Relaxed surfaces of Ti2V2O9 (C2/m)

Miller indices refer to the conventional cell with roughly a = 11.9 Å, b = 3.7 Å, c = 14.4 Å, beta = 85.2°. A slab's termination, or an adsorbate's site, needn't be the most stable one. Unless it was free, the lattice is the bulk crystal's, which may come from another functional.

A (001) slab (18 O, 4 Ti and 4 V atoms), relaxed in r2SCAN+rVV10:
26
Lattice="3.659 0 0 -1.8295 5.9398 0 0 0 27.1405" pbc="T T F"
O 1.83 4.498 7.345
O 1.83 1.374 7.353
V 1.83 1.197 8.898
V 1.83 4.68 8.894
O 0 5.16 9.128
O 0 0.807 9.286
O 1.83 2.949 9.487
O 1.83 4.845 11.198
O 1.83 1.046 11.37
O 0 2.659 11.629
Ti 1.83 3.114 11.748
Ti 0 0.649 11.804
O 0 0.468 13.565
O 1.83 3.269 13.576
Ti 1.83 3.087 15.337
Ti 0 0.623 15.392
O 1.83 1.078 15.512
O 0 2.69 15.77
O 1.83 4.832 15.943
O 0 0.788 17.654
O 1.83 2.93 17.854
O 0 4.517 18.012
V 0 2.54 18.243
V 1.83 4.997 18.247
O 0 2.363 19.787
O 1.83 5.179 19.795

A (001) slab (36 O, 8 Ti and 8 V atoms), relaxed in r2SCAN+rVV10 with the first 28 atoms held:
52
Lattice="3.659 0 0 -1.8295 5.9398 0 0 0 41.638" pbc="T T F"
O 0 0.465 13.565
O 1.83 3.272 13.575
Ti 1.83 3.087 15.335
Ti 0 0.622 15.394
O 1.83 1.078 15.508
O 0 2.691 15.769
O 1.83 4.831 15.946
O 0 0.788 17.641
O 1.83 2.926 17.863
O 0 4.51 18.022
V 0 2.532 18.249
V 1.83 4.998 18.241
O 0 2.33 19.791
O 1.83 5.216 19.785
O 1.83 0.305 21.848
O 1.83 3.359 21.853
V 1.83 0.103 23.39
V 1.83 3.578 23.397
O 0 4.065 23.616
O 1.83 5.649 23.775
O 1.83 1.848 23.997
O 1.83 3.744 25.692
O 0 5.884 25.869
O 0 1.557 26.13
Ti 1.83 2.013 26.244
Ti 1.83 5.488 26.303
O 1.83 2.17 28.073
O 1.83 5.303 28.063
O 1.83 4.498 7.346
O 1.83 1.373 7.354
V 1.83 1.197 8.898
V 1.83 4.68 8.895
O 0 5.16 9.129
O 0 0.807 9.287
O 1.83 2.949 9.487
O 1.83 4.844 11.198
O 1.83 1.046 11.371
O 0 2.658 11.63
Ti 1.83 3.114 11.748
Ti 0 0.649 11.804
Ti 1.83 1.986 29.834
Ti 1.83 5.461 29.89
O 0 5.917 30.008
O 0 1.589 30.267
O 1.83 3.731 30.44
O 1.83 5.626 32.151
O 1.83 1.828 32.351
O 0 3.415 32.509
V 0 1.438 32.74
V 1.83 3.895 32.743
O 0 1.262 34.284
O 1.83 4.077 34.292
